Relaxed structures from a DFT study of the bcc W(001) / 8.3 C atoms per nm² / bcc W(001) junction

They can include metastable forms and reference structures, such as a clean host or a free molecule. Learned potentials proposed many of the starting structures, and made any amorphous part.

The stack (C5W84), relaxed in r2SCAN under constraints:
89
Lattice="7.0861 0 0 2.8344 8.5033 0 0 0 35" pbc="T T F"
W 4.96 0.709 6.5
W 0.709 2.126 6.5
W 3.543 3.543 6.5
W 6.377 4.96 6.5
W 2.126 6.377 6.5
W 4.96 7.795 6.5
W 0 0 8.084
W 2.834 1.417 8.084
W 5.669 2.834 8.084
W 1.417 4.252 8.084
W 4.252 5.669 8.084
W 7.086 7.086 8.084
W 4.96 0.709 9.669
W 0.709 2.126 9.669
W 3.543 3.543 9.669
W 6.377 4.96 9.669
W 2.126 6.377 9.669
W 4.96 7.795 9.669
W 2.834 1.416 11.216
W 5.665 2.844 11.216
W 2.84 8.489 11.225
W 8.5 4.266 11.264
W 4.251 5.67 11.269
W 7.09 7.075 11.262
W 4.959 0.681 12.817
W 0.717 2.148 12.773
W 3.529 3.583 12.817
W 6.384 4.992 12.884
W 9.202 6.354 12.887
W 4.974 7.754 12.853
W 2.828 1.401 14.236
W 5.685 2.835 14.215
W 2.833 8.487 14.256
W 8.506 4.279 14.544
W 4.252 5.682 14.554
W 7.086 7.08 14.57
W 7.745 2.09 15.958
W 3.614 3.447 15.966
W 4.945 0.705 16.235
W 6.362 4.932 16.236
C 0.014 0.021 16.283
C 2.859 1.392 16.26
C 5.675 2.814 16.263
W 9.217 6.475 16.272
W 4.992 7.832 16.259
C 7.817 2.234 18.003
C 3.514 3.621 17.985
W 1.433 4.287 17.983
W 4.226 5.654 17.996
W 7.081 7.114 18
W 7.113 0.154 18.291
W 2.794 1.577 18.284
W 5.691 2.921 18.309
W 6.384 5.06 19.728
W 9.218 6.448 19.68
W 4.983 7.846 19.707
W 4.95 0.766 19.768
W 7.787 2.229 20.046
W 3.551 3.636 20.013
W 7.096 7.154 21.34
W 7.086 0.043 21.405
W 2.851 1.461 21.438
W 8.494 4.374 21.4
W 4.265 5.777 21.366
W 5.668 2.919 21.46
W 4.968 0.772 22.975
W 7.803 2.2 23.025
W 3.545 3.631 23.019
W 6.378 5.055 22.975
W 9.217 6.461 22.967
W 4.968 7.866 22.968
W 7.091 0.08 24.566
W 2.84 1.497 24.566
W 5.674 2.914 24.566
W 8.509 4.331 24.566
W 4.257 5.748 24.566
W 7.091 7.166 24.566
W 4.966 0.788 26.151
W 7.8 2.205 26.151
W 3.548 3.623 26.151
W 6.383 5.04 26.151
W 9.217 6.457 26.151
W 4.966 7.874 26.151
W 7.091 0.08 27.735
W 2.84 1.497 27.735
W 5.674 2.914 27.735
W 8.509 4.331 27.735
W 4.257 5.748 27.735
W 7.091 7.166 27.735

The stack (C5W84), relaxed in r2SCAN under constraints:
89
Lattice="7.0861 0 0 2.8344 8.5033 0 0 0 35" pbc="T T F"
W 4.96 0.709 6.5
W 0.709 2.126 6.5
W 3.543 3.543 6.5
W 6.377 4.96 6.5
W 2.126 6.377 6.5
W 4.96 7.795 6.5
W 0 0 8.084
W 2.834 1.417 8.084
W 5.669 2.834 8.084
W 1.417 4.252 8.084
W 4.252 5.669 8.084
W 7.086 7.086 8.084
W 4.96 0.709 9.669
W 0.709 2.126 9.669
W 3.543 3.543 9.669
W 6.377 4.96 9.669
W 2.126 6.377 9.669
W 4.96 7.795 9.669
W 2.835 1.411 11.224
W 8.502 4.257 11.214
W 5.669 2.828 11.253
W 4.251 5.675 11.257
W 7.084 7.092 11.27
W 2.836 8.498 11.26
W 7.768 2.098 12.829
W 3.574 3.55 12.793
W 6.357 4.974 12.815
W 9.22 6.411 12.828
W 4.978 0.698 12.868
W 4.947 7.778 12.861
W 2.825 1.403 14.239
W 1.418 4.237 14.181
W 7.081 0.008 14.548
W 5.671 2.81 14.497
W 4.272 5.675 14.49
W 7.073 7.115 14.504
W 3.458 3.488 15.94
W 6.459 4.928 15.935
W 2.12 6.32 15.941
W 4.924 0.752 16.242
W 0.733 2.144 16.227
C 1.413 4.217 16.226
W 4.97 7.896 16.244
C 2.813 1.429 16.274
W 5.669 2.938 17.991
C 3.599 3.649 17.974
C 6.372 5.015 17.959
W 4.285 5.708 17.987
C 9.213 6.424 17.954
W 7.081 7.091 17.986
W 9.894 8.483 17.97
W 2.893 1.56 18.29
W 8.513 4.368 18.271
W 5.001 0.76 19.705
W 7.79 2.176 19.712
W 4.971 7.868 19.697
W 3.556 3.621 20.015
W 6.388 5.022 19.986
W 2.152 6.456 19.982
W 7.112 0.088 21.367
W 2.843 1.455 21.404
W 5.695 2.866 21.394
W 4.271 5.764 21.428
W 7.088 7.179 21.378
W 8.51 4.296 21.463
W 4.976 0.772 22.973
W 7.812 2.18 22.981
W 3.562 3.599 23.026
W 6.393 5.027 23.024
W 9.223 6.455 23.017
W 4.972 7.869 22.982
W 7.101 0.065 24.574
W 2.85 1.482 24.574
W 5.684 2.899 24.574
W 8.519 4.317 24.574
W 4.267 5.734 24.574
W 7.101 7.151 24.574
W 4.976 0.774 26.159
W 7.81 2.191 26.159
W 3.558 3.608 26.159
W 6.393 5.025 26.159
W 9.227 6.442 26.159
W 4.976 7.86 26.159
W 7.101 0.065 27.743
W 2.85 1.482 27.743
W 5.684 2.899 27.743
W 8.519 4.317 27.743
W 4.267 5.734 27.743
W 7.101 7.151 27.743

The stack (C5W84), relaxed in r2SCAN under constraints:
89
Lattice="7.0861 0 0 2.8344 8.5033 0 0 0 35" pbc="T T F"
W 4.96 0.709 6.5
W 0.709 2.126 6.5
W 3.543 3.543 6.5
W 6.377 4.96 6.5
W 2.126 6.377 6.5
W 4.96 7.795 6.5
W 0 0 8.084
W 2.834 1.417 8.084
W 5.669 2.834 8.084
W 1.417 4.252 8.084
W 4.252 5.669 8.084
W 7.086 7.086 8.084
W 4.96 0.709 9.669
W 0.709 2.126 9.669
W 3.543 3.543 9.669
W 6.377 4.96 9.669
W 2.126 6.377 9.669
W 4.96 7.795 9.669
W 2.838 1.409 11.217
W 5.669 2.838 11.221
W 8.498 4.263 11.221
W 4.249 5.677 11.262
W 7.089 7.082 11.268
W 2.837 8.492 11.258
W 4.97 0.676 12.809
W 7.782 2.112 12.812
W 3.548 3.571 12.818
W 4.955 7.767 12.837
W 6.369 4.993 12.859
W 2.136 6.388 12.882
W 2.823 1.433 14.224
W 5.671 2.847 14.258
W 1.423 4.246 14.27
W 4.264 5.672 14.548
W 7.102 7.072 14.534
W 9.9 8.498 14.493
W 4.94 0.807 15.971
W 4.956 7.882 15.956
C 2.828 1.464 16.269
W 0.751 2.154 16.252
C 5.668 2.836 16.293
W 3.524 3.535 16.256
C 1.41 4.206 16.304
W 6.382 4.86 16.266
W 2.105 6.26 16.26
C 4.967 0.595 17.987
W 4.307 5.694 17.993
W 7.106 7.061 18.015
C 4.993 7.717 17.965
W 2.822 8.401 18.002
W 2.86 1.235 18.295
W 5.658 2.653 18.301
W 1.449 4.207 18.329
W 6.369 4.886 19.729
W 0.728 2.023 19.789
W 3.56 3.467 19.766
W 2.151 6.313 19.751
W 4.989 0.596 20.025
W 4.967 7.696 19.998
W 5.691 2.773 21.425
W 1.427 4.174 21.401
W 4.255 5.563 21.389
W 7.113 6.965 21.408
W 2.858 8.412 21.434
W 2.84 1.355 21.452
W 4.972 0.625 23.03
W 0.72 2.046 22.994
W 3.556 3.463 22.985
W 6.392 4.87 22.984
W 2.144 6.283 22.991
W 4.978 7.699 23.029
W 2.849 1.33 24.58
W 5.684 2.747 24.58
W 1.432 4.164 24.58
W 4.267 5.582 24.58
W 7.101 6.999 24.58
W 2.849 8.416 24.58
W 4.975 0.621 26.165
W 0.724 2.039 26.165
W 3.558 3.456 26.165
W 6.392 4.873 26.165
W 2.141 6.29 26.165
W 4.975 7.707 26.165
W 2.849 1.33 27.749
W 5.684 2.747 27.749
W 1.432 4.164 27.749
W 4.267 5.582 27.749
W 7.101 6.999 27.749
W 2.849 8.416 27.749

The stack (C5W84), relaxed in r2SCAN under constraints:
89
Lattice="7.0861 0 0 2.8344 8.5033 0 0 0 35" pbc="T T F"
W 4.96 0.709 6.5
W 0.709 2.126 6.5
W 3.543 3.543 6.5
W 6.377 4.96 6.5
W 2.126 6.377 6.5
W 4.96 7.795 6.5
W 0 0 8.084
W 2.834 1.417 8.084
W 5.669 2.834 8.084
W 1.417 4.252 8.084
W 4.252 5.669 8.084
W 7.086 7.086 8.084
W 4.96 0.709 9.669
W 0.709 2.126 9.669
W 3.543 3.543 9.669
W 6.377 4.96 9.669
W 2.126 6.377 9.669
W 4.96 7.795 9.669
W 2.832 1.422 11.22
W 2.837 8.498 11.22
W 5.666 2.84 11.26
W 8.502 4.256 11.262
W 4.253 5.663 11.262
W 7.089 7.08 11.26
W 4.96 0.708 12.823
W 7.786 2.155 12.83
W 3.55 3.557 12.823
W 6.377 4.96 12.845
W 9.205 6.362 12.823
W 4.969 7.765 12.83
W 7.092 0.024 14.248
W 2.828 1.392 14.248
W 5.676 2.814 14.49
W 1.418 4.252 14.483
W 4.251 5.667 14.483
W 7.078 7.105 14.49
W 3.482 3.407 15.949
W 6.377 4.959 15.928
W 2.186 6.512 15.949
W 4.96 0.708 16.229
W 7.768 2.052 16.244
W 4.987 7.866 16.244
C 0.031 0.037 16.289
C 2.803 1.379 16.289
C 6.377 4.959 17.948
W 5.701 2.919 17.999
C 3.573 3.592 17.967
W 1.431 4.286 18.011
W 4.237 5.632 18.012
C 9.181 6.326 17.967
W 7.053 6.999 17.999
W 2.91 1.539 18.3
W 9.844 8.38 18.3
W 7.774 2.118 19.728
W 4.98 7.8 19.728
W 4.96 0.707 19.785
W 3.544 3.561 20.015
W 6.377 4.959 19.98
W 2.124 6.357 20.015
W 0.009 0.016 21.429
W 2.824 1.397 21.429
W 5.68 2.813 21.416
W 8.492 4.224 21.445
W 4.261 5.694 21.445
W 7.074 7.104 21.416
W 4.959 0.707 23
W 0.71 2.116 23.005
W 3.545 3.533 23.043
W 6.377 4.958 23.044
W 9.209 6.384 23.043
W 4.957 7.8 23.005
W 2.834 1.415 24.596
W 5.668 2.832 24.596
W 1.416 4.25 24.596
W 4.251 5.667 24.596
W 7.085 7.084 24.596
W 2.834 8.501 24.596
W 4.959 0.707 26.181
W 0.708 2.124 26.181
W 3.542 3.541 26.181
W 6.377 4.958 26.181
W 2.125 6.375 26.181
W 4.959 7.793 26.181
W 2.834 1.415 27.765
W 5.668 2.832 27.765
W 1.416 4.25 27.765
W 4.251 5.667 27.765
W 7.085 7.084 27.765
W 2.834 8.501 27.765

The stack (C5W84), relaxed in r2SCAN under constraints:
89
Lattice="7.0861 0 0 2.8344 8.5033 0 0 0 35" pbc="T T F"
W 4.96 0.709 6.5
W 0.709 2.126 6.5
W 3.543 3.543 6.5
W 6.377 4.96 6.5
W 2.126 6.377 6.5
W 4.96 7.795 6.5
W 0 0 8.084
W 2.834 1.417 8.084
W 5.669 2.834 8.084
W 1.417 4.252 8.084
W 4.252 5.669 8.084
W 7.086 7.086 8.084
W 4.96 0.709 9.669
W 0.709 2.126 9.669
W 3.543 3.543 9.669
W 6.377 4.96 9.669
W 2.126 6.377 9.669
W 4.96 7.795 9.669
W 7.084 0.005 11.214
W 7.088 7.08 11.217
W 2.83 1.43 11.26
W 5.67 2.839 11.265
W 1.419 4.248 11.266
W 4.257 5.657 11.255
W 4.947 0.742 12.804
W 2.138 6.344 12.839
W 4.964 7.793 12.78
W 7.802 2.155 12.86
W 3.544 3.547 12.854
W 6.371 4.93 12.856
W 7.077 7.072 14.227
W 2.849 8.497 14.212
W 2.83 1.429 14.474
W 5.69 2.841 14.522
W 8.482 4.259 14.536
W 4.263 5.662 14.459
W 3.542 3.575 15.945
W 4.926 7.794 15.95
W 5.032 0.605 15.958
W 7.756 2.088 16.216
W 6.433 5.025 16.239
W 9.196 6.419 16.24
C 7.129 7.068 16.257
C 9.915 8.492 16.257
C 3.549 3.571 17.948
C 4.896 0.798 17.985
W 2.805 1.459 17.992
W 5.621 2.861 17.978
W 1.464 4.242 17.962
W 4.282 5.698 18.013
C 4.949 7.842 17.983
W 7.105 0.063 18.296
W 7.021 7.217 18.281
W 6.385 4.992 19.695
W 9.207 6.399 19.737
W 7.794 2.199 19.755
W 4.981 0.768 20.018
W 3.548 3.588 19.956
W 4.942 7.844 20.016
W 2.819 1.476 21.435
W 5.699 2.904 21.404
W 8.491 4.302 21.366
W 4.256 5.703 21.41
W 7.102 7.097 21.436
W 7.083 0.044 21.463
W 4.963 0.755 23.036
W 7.796 2.182 23
W 3.546 3.593 23.024
W 6.381 5.004 22.992
W 9.216 6.41 22.99
W 4.966 7.834 23.037
W 7.09 0.044 24.587
W 2.838 1.461 24.587
W 5.673 2.879 24.587
W 8.507 4.296 24.587
W 4.255 5.713 24.587
W 7.09 7.13 24.587
W 4.964 0.753 26.172
W 7.798 2.17 26.172
W 3.547 3.587 26.172
W 6.381 5.005 26.172
W 9.216 6.422 26.172
W 4.964 7.839 26.172
W 7.09 0.044 27.756
W 2.838 1.461 27.756
W 5.673 2.879 27.756
W 8.507 4.296 27.756
W 4.255 5.713 27.756
W 7.09 7.13 27.756

The stack (C5W84), relaxed in r2SCAN under constraints:
89
Lattice="7.0861 0 0 2.8344 8.5033 0 0 0 35" pbc="T T F"
W 4.96 0.709 6.5
W 0.709 2.126 6.5
W 3.543 3.543 6.5
W 6.377 4.96 6.5
W 2.126 6.377 6.5
W 4.96 7.795 6.5
W 0 0 8.084
W 2.834 1.417 8.084
W 5.669 2.834 8.084
W 1.417 4.252 8.084
W 4.252 5.669 8.084
W 7.086 7.086 8.084
W 4.96 0.709 9.669
W 0.709 2.126 9.669
W 3.543 3.543 9.669
W 6.377 4.96 9.669
W 2.126 6.377 9.669
W 4.96 7.795 9.669
W 7.086 0.001 11.22
W 1.418 4.251 11.226
W 2.835 1.418 11.259
W 5.669 2.839 11.263
W 4.252 5.668 11.258
W 7.086 7.081 11.262
W 4.937 0.716 12.825
W 7.794 2.132 12.821
W 3.563 3.539 12.829
W 2.124 6.372 12.82
W 4.985 7.784 12.824
W 6.356 4.966 12.864
W 2.837 8.5 14.224
W 8.489 4.259 14.264
W 2.833 1.42 14.47
W 5.678 2.853 14.504
W 4.251 5.667 14.47
W 7.086 7.063 14.505
W 5.066 0.672 15.943
W 3.462 3.585 15.97
W 4.887 7.806 15.968
W 7.786 2.12 16.159
W 2.133 6.385 16.172
C 8.489 4.257 16.286
W 6.459 4.933 16.296
C 2.848 8.495 16.262
C 4.945 0.712 17.978
W 2.92 1.375 18.023
W 5.603 2.828 17.977
C 3.578 3.521 17.984
W 4.323 5.66 18.035
W 7.044 7.127 17.979
C 4.985 7.798 17.981
W 7.044 0.015 18.29
W 1.52 4.21 18.295
W 6.404 4.95 19.713
W 0.73 2.123 19.814
W 2.153 6.36 19.806
W 4.986 0.701 20.022
W 3.579 3.53 20.009
W 4.969 7.794 19.991
W 5.719 2.842 21.422
W 1.424 4.253 21.438
W 4.278 5.661 21.431
W 7.119 7.051 21.409
W 2.837 1.415 21.456
W 2.854 8.492 21.475
W 0.729 2.123 23.023
W 3.565 3.54 23.047
W 6.399 4.954 23.01
W 2.149 6.364 23.017
W 4.984 7.781 23.05
W 4.982 0.699 23.053
W 2.857 1.409 24.607
W 5.691 2.826 24.607
W 1.439 4.243 24.607
W 4.274 5.661 24.607
W 7.108 7.078 24.607
W 2.857 8.495 24.607
W 4.983 0.7 26.191
W 0.731 2.117 26.191
W 3.565 3.535 26.191
W 6.4 4.952 26.191
W 2.148 6.369 26.191
W 4.983 7.786 26.191
W 2.857 1.409 27.776
W 5.691 2.826 27.776
W 1.439 4.243 27.776
W 4.274 5.661 27.776
W 7.108 7.078 27.776
W 2.857 8.495 27.776

The stack (C5W84), relaxed in r2SCAN under constraints:
89
Lattice="7.0861 0 0 2.8344 8.5033 0 0 0 35" pbc="T T F"
W 4.96 0.709 6.5
W 0.709 2.126 6.5
W 3.543 3.543 6.5
W 6.377 4.96 6.5
W 2.126 6.377 6.5
W 4.96 7.795 6.5
W 0 0 8.084
W 2.834 1.417 8.084
W 5.669 2.834 8.084
W 1.417 4.252 8.084
W 4.252 5.669 8.084
W 7.086 7.086 8.084
W 4.96 0.709 9.669
W 0.709 2.126 9.669
W 3.543 3.543 9.669
W 6.377 4.96 9.669
W 2.126 6.377 9.669
W 4.96 7.795 9.669
W 7.085 0.004 11.218
W 4.252 5.663 11.221
W 7.083 7.085 11.25
W 2.831 1.423 11.255
W 5.67 2.836 11.265
W 1.418 4.245 11.258
W 4.942 0.715 12.814
W 0.719 2.144 12.848
W 3.539 3.524 12.817
W 9.18 6.358 12.839
W 4.989 7.814 12.822
W 6.394 4.954 12.851
W 4.254 5.689 14.225
W 2.837 8.487 14.212
W 2.836 1.417 14.496
W 5.693 2.845 14.468
W 8.479 4.251 14.511
W 7.067 7.066 14.465
W 5.028 0.65 15.901
W 3.589 3.65 15.898
W 0.687 2.06 16.14
W 4.872 7.758 16.181
C 2.817 8.439 16.244
W 6.376 5.023 16.253
C 4.229 5.714 16.254
W 9.177 6.372 16.303
C 4.926 0.84 17.932
W 2.853 1.442 17.933
W 5.665 2.805 17.93
C 3.635 3.446 17.924
W 1.561 3.903 17.922
C 7.729 5.644 17.88
W 6.898 7.427 17.971
W 6.954 0.087 18.254
W 4.201 5.539 18.257
W 6.408 4.963 19.603
W 9.108 6.351 19.611
W 7.763 2.125 19.744
W 4.872 7.787 19.687
W 4.908 0.722 19.976
W 3.512 3.522 19.964
W 8.448 4.247 21.337
W 7.023 7.062 21.321
W 2.761 1.393 21.367
W 5.653 2.851 21.352
W 4.207 5.677 21.355
W 9.882 8.478 21.367
W 7.748 2.119 22.936
W 6.332 4.961 22.912
W 9.16 6.367 22.9
W 4.912 7.778 22.924
W 4.916 0.694 22.967
W 3.5 3.542 22.963
W 2.786 1.408 24.509
W 5.621 2.825 24.509
W 8.455 4.243 24.509
W 4.203 5.66 24.509
W 7.038 7.077 24.509
W 9.872 8.494 24.509
W 4.912 0.699 26.094
W 7.746 2.117 26.094
W 3.495 3.534 26.094
W 6.329 4.951 26.094
W 9.164 6.368 26.094
W 4.912 7.786 26.094
W 2.786 1.408 27.678
W 5.621 2.825 27.678
W 8.455 4.243 27.678
W 4.203 5.66 27.678
W 7.038 7.077 27.678
W 9.872 8.494 27.678

The stack (C5W84), relaxed in r2SCAN under constraints:
89
Lattice="7.0861 0 0 2.8344 8.5033 0 0 0 35" pbc="T T F"
W 4.96 0.709 6.5
W 0.709 2.126 6.5
W 3.543 3.543 6.5
W 6.377 4.96 6.5
W 2.126 6.377 6.5
W 4.96 7.795 6.5
W 0 0 8.084
W 2.834 1.417 8.084
W 5.669 2.834 8.084
W 1.417 4.252 8.084
W 4.252 5.669 8.084
W 7.086 7.086 8.084
W 4.96 0.709 9.669
W 0.709 2.126 9.669
W 3.543 3.543 9.669
W 6.377 4.96 9.669
W 2.126 6.377 9.669
W 4.96 7.795 9.669
W 5.672 2.83 11.223
W 1.417 4.253 11.227
W 7.086 7.091 11.226
W 0.003 0 11.263
W 2.836 1.413 11.263
W 4.251 5.675 11.258
W 4.963 0.707 12.804
W 3.548 3.54 12.838
W 6.36 4.969 12.789
W 0.722 2.1 12.854
W 2.153 6.394 12.852
W 4.946 7.803 12.878
W 5.662 2.834 14.257
W 1.443 4.248 14.259
W 7.087 7.092 14.252
W 2.819 1.422 14.519
W 4.242 5.679 14.53
W 2.86 8.498 14.541
W 4.965 0.716 15.957
W 6.424 4.941 15.961
W 9.165 6.367 16.24
W 7.786 2.158 16.251
C 5.685 2.847 16.286
W 3.535 3.56 16.254
C 1.418 4.253 16.289
C 7.087 7.079 16.287
W 5.003 7.775 16.251
W 7.02 0.028 18.032
C 4.94 0.72 18.001
C 6.321 4.988 18.027
W 4.283 5.685 18.046
W 2.866 1.394 18.053
W 5.62 2.854 18.335
W 8.418 4.291 18.31
W 7.053 7.103 18.344
W 4.908 7.82 19.748
W 7.777 2.116 19.763
W 3.496 3.563 19.788
W 9.205 6.408 19.778
W 4.934 0.724 20.031
W 6.333 4.98 20.06
W 7.074 0.012 21.417
W 2.786 1.436 21.411
W 4.199 5.696 21.418
W 5.638 2.845 21.481
W 8.489 4.262 21.45
W 7.057 7.108 21.481
W 4.929 0.727 23.05
W 7.765 2.139 23.008
W 3.512 3.559 23.012
W 9.181 6.398 23.011
W 4.93 7.812 23.009
W 6.345 4.977 23.054
W 7.056 0.017 24.604
W 2.804 1.435 24.604
W 5.639 2.852 24.604
W 8.473 4.269 24.604
W 4.221 5.686 24.604
W 7.056 7.103 24.604
W 4.93 0.726 26.189
W 7.764 2.143 26.189
W 3.513 3.56 26.189
W 6.347 4.978 26.189
W 9.182 6.395 26.189
W 4.93 7.812 26.189
W 7.056 0.017 27.773
W 2.804 1.435 27.773
W 5.639 2.852 27.773
W 8.473 4.269 27.773
W 4.221 5.686 27.773
W 7.056 7.103 27.773

The stack (C5W84), relaxed in r2SCAN under constraints:
89
Lattice="7.0861 0 0 2.8344 8.5033 0 0 0 35" pbc="T T F"
W 4.96 0.709 6.5
W 0.709 2.126 6.5
W 3.543 3.543 6.5
W 6.377 4.96 6.5
W 2.126 6.377 6.5
W 4.96 7.795 6.5
W 0 0 8.084
W 2.834 1.417 8.084
W 5.669 2.834 8.084
W 1.417 4.252 8.084
W 4.252 5.669 8.084
W 7.086 7.086 8.084
W 4.96 0.709 9.669
W 0.709 2.126 9.669
W 3.543 3.543 9.669
W 6.377 4.96 9.669
W 2.126 6.377 9.669
W 4.96 7.795 9.669
W 2.829 1.422 11.239
W 2.836 8.501 11.228
W 5.659 2.82 11.261
W 1.437 4.247 11.26
W 4.233 5.671 11.262
W 7.095 7.099 11.258
W 6.379 4.955 12.658
W 4.96 0.708 12.847
W 7.786 2.155 12.83
W 2.117 6.351 12.849
W 3.543 3.563 12.891
W 4.966 7.772 12.853
W 7.07 0 14.24
W 2.862 1.415 14.285
W 5.67 2.889 14.589
W 8.469 4.277 14.58
W 4.288 5.643 14.568
W 7.055 7.038 14.569
C 6.385 4.953 14.669
W 0.748 1.999 16.041
W 2.188 6.488 16.028
C 0.028 0 16.285
W 4.938 0.717 16.271
C 2.846 1.393 16.314
W 3.504 3.473 16.303
W 4.971 7.84 16.285
W 6.252 4.992 16.662
C 7.744 2.151 18.042
C 9.139 6.385 18.021
W 5.67 2.827 18.103
W 8.463 4.262 18.057
W 4.143 5.68 18.127
W 7.065 7.086 18.122
W 7.015 0.005 18.32
W 2.748 1.453 18.336
W 4.894 0.721 19.825
W 3.493 3.568 19.797
W 6.315 4.97 19.806
W 4.911 7.787 19.8
W 7.726 2.148 20.048
W 9.151 6.371 20.026
W 5.583 2.854 21.422
W 4.217 5.672 21.426
W 7.013 7.099 21.427
W 7.027 0.005 21.492
W 2.792 1.421 21.465
W 8.446 4.263 21.459
W 4.899 0.719 23.025
W 3.482 3.557 23.023
W 6.319 4.967 23.027
W 4.902 7.798 23.019
W 7.734 2.134 23.061
W 9.15 6.387 23.057
W 7.025 0.01 24.613
W 2.774 1.427 24.613
W 5.608 2.844 24.613
W 8.443 4.261 24.613
W 4.191 5.678 24.613
W 7.025 7.096 24.613
W 4.9 0.718 26.197
W 7.734 2.135 26.197
W 3.482 3.553 26.197
W 6.317 4.97 26.197
W 9.151 6.387 26.197
W 4.9 7.804 26.197
W 7.025 0.01 27.782
W 2.774 1.427 27.782
W 5.608 2.844 27.782
W 8.443 4.261 27.782
W 4.191 5.678 27.782
W 7.025 7.096 27.782

The stack (C5W84), relaxed in r2SCAN under constraints:
89
Lattice="7.0861 0 0 2.8344 8.5033 0 0 0 35" pbc="T T F"
W 4.96 0.709 6.5
W 0.709 2.126 6.5
W 3.543 3.543 6.5
W 6.377 4.96 6.5
W 2.126 6.377 6.5
W 4.96 7.795 6.5
W 0 0 8.084
W 2.834 1.417 8.084
W 5.669 2.834 8.084
W 1.417 4.252 8.084
W 4.252 5.669 8.084
W 7.086 7.086 8.084
W 4.96 0.709 9.669
W 0.709 2.126 9.669
W 3.543 3.543 9.669
W 6.377 4.96 9.669
W 2.126 6.377 9.669
W 4.96 7.795 9.669
W 1.42 4.236 11.248
W 4.252 5.663 11.212
W 7.081 7.088 11.209
W 7.077 0.018 11.274
W 2.832 1.419 11.257
W 5.673 2.825 11.271
W 3.55 3.509 12.85
W 6.382 4.918 12.835
W 9.213 6.382 12.768
W 4.934 7.823 12.801
W 4.959 0.734 12.854
W 7.794 2.136 12.882
W 4.229 5.638 14.209
W 7.09 7.069 14.197
W 1.422 4.253 14.432
W 2.838 1.43 14.472
W 7.062 0.064 14.564
W 5.683 2.792 14.614
W 9.169 6.347 15.915
W 4.941 7.652 15.95
W 4.638 0.526 16.215
W 3.609 3.643 16.245
W 6.375 4.984 16.242
C 4.271 5.645 16.238
C 7.018 6.973 16.242
C 6.377 1.439 16.27
W 1.038 2.34 16.251
W 7.059 0.069 17.866
W 5.675 2.805 17.93
C 9.202 6.482 17.948
W 2.814 1.39 18.027
W 8.533 4.355 18.042
C 4.86 7.875 17.963
W 4.179 5.828 18.26
W 7.129 7.127 18.284
W 7.803 2.191 19.642
W 4.961 0.779 19.726
W 3.554 3.583 19.651
W 6.369 4.978 19.677
W 9.197 6.436 19.99
W 4.969 7.858 19.976
W 7.071 0.089 21.343
W 2.838 1.505 21.326
W 5.671 2.876 21.279
W 8.495 4.27 21.326
W 4.263 5.679 21.385
W 7.08 7.136 21.415
W 4.952 0.776 22.926
W 7.789 2.183 22.916
W 3.54 3.588 22.915
W 6.377 4.993 22.914
W 9.21 6.421 22.971
W 4.954 7.851 22.969
W 7.08 0.051 24.512
W 2.829 1.468 24.512
W 5.663 2.885 24.512
W 8.497 4.302 24.512
W 4.246 5.72 24.512
W 7.08 7.137 24.512
W 4.954 0.759 26.097
W 7.789 2.177 26.097
W 3.537 3.594 26.097
W 6.372 5.011 26.097
W 9.206 6.428 26.097
W 4.954 7.846 26.097
W 7.08 0.051 27.681
W 2.829 1.468 27.681
W 5.663 2.885 27.681
W 8.497 4.302 27.681
W 4.246 5.72 27.681
W 7.08 7.137 27.681

The stack (C5W84), relaxed in r2SCAN under constraints:
89
Lattice="7.0861 0 0 2.8344 8.5033 0 0 0 35" pbc="T T F"
W 4.96 0.709 6.5
W 0.709 2.126 6.5
W 3.543 3.543 6.5
W 6.377 4.96 6.5
W 2.126 6.377 6.5
W 4.96 7.795 6.5
W 0 0 8.084
W 2.834 1.417 8.084
W 5.669 2.834 8.084
W 1.417 4.252 8.084
W 4.252 5.669 8.084
W 7.086 7.086 8.084
W 4.96 0.709 9.669
W 0.709 2.126 9.669
W 3.543 3.543 9.669
W 6.377 4.96 9.669
W 2.126 6.377 9.669
W 4.96 7.795 9.669
W 4.23 5.681 11.215
W 7.095 7.114 11.245
W 7.085 0.003 11.281
W 2.832 1.415 11.275
W 5.66 2.808 11.252
W 1.445 4.24 11.258
W 6.391 4.957 12.606
W 7.79 2.126 12.848
W 4.962 0.709 12.859
W 3.533 3.531 12.866
W 9.206 6.376 12.873
W 4.967 7.809 12.864
W 4.314 5.643 14.29
W 2.828 1.426 14.494
W 5.669 2.896 14.502
W 7.067 7.04 14.473
W 2.837 8.477 14.488
W 8.459 4.278 14.55
C 6.396 4.972 14.61
W 4.948 0.735 15.908
W 0.722 2.096 15.951
W 2.171 6.346 16.202
W 4.901 7.741 16.243
W 3.528 3.584 16.279
C 4.215 5.664 16.321
W 6.247 4.974 16.595
W 7.161 7.224 17.662
C 4.971 0.751 17.939
W 2.82 1.419 17.944
W 7.086 0.056 17.955
C 7.764 2.097 17.964
W 8.454 4.144 18.009
W 5.646 2.769 18.07
W 4.125 5.633 18.339
C 7.002 7.054 19.646
W 4.93 7.758 19.739
W 3.491 3.489 19.763
W 6.349 4.991 19.761
W 9.102 6.363 19.761
W 4.854 0.588 19.952
W 7.765 2.088 19.981
W 2.778 1.378 21.44
W 5.602 2.809 21.389
W 8.457 4.23 21.399
W 4.196 5.634 21.411
W 9.87 8.452 21.409
W 7.024 7.03 21.661
W 7.736 2.094 23.039
W 3.486 3.509 22.999
W 6.312 4.893 23.023
W 9.178 6.328 23.026
W 4.882 7.761 23.025
W 4.913 0.694 23.053
W 2.777 1.378 24.608
W 5.611 2.795 24.608
W 8.446 4.213 24.608
W 4.194 5.63 24.608
W 7.029 7.047 24.608
W 9.863 8.464 24.608
W 4.903 0.67 26.193
W 7.737 2.087 26.193
W 3.486 3.504 26.193
W 6.32 4.921 26.193
W 9.154 6.338 26.193
W 4.903 7.756 26.193
W 2.777 1.378 27.777
W 5.611 2.795 27.777
W 8.446 4.213 27.777
W 4.194 5.63 27.777
W 7.029 7.047 27.777
W 9.863 8.464 27.777
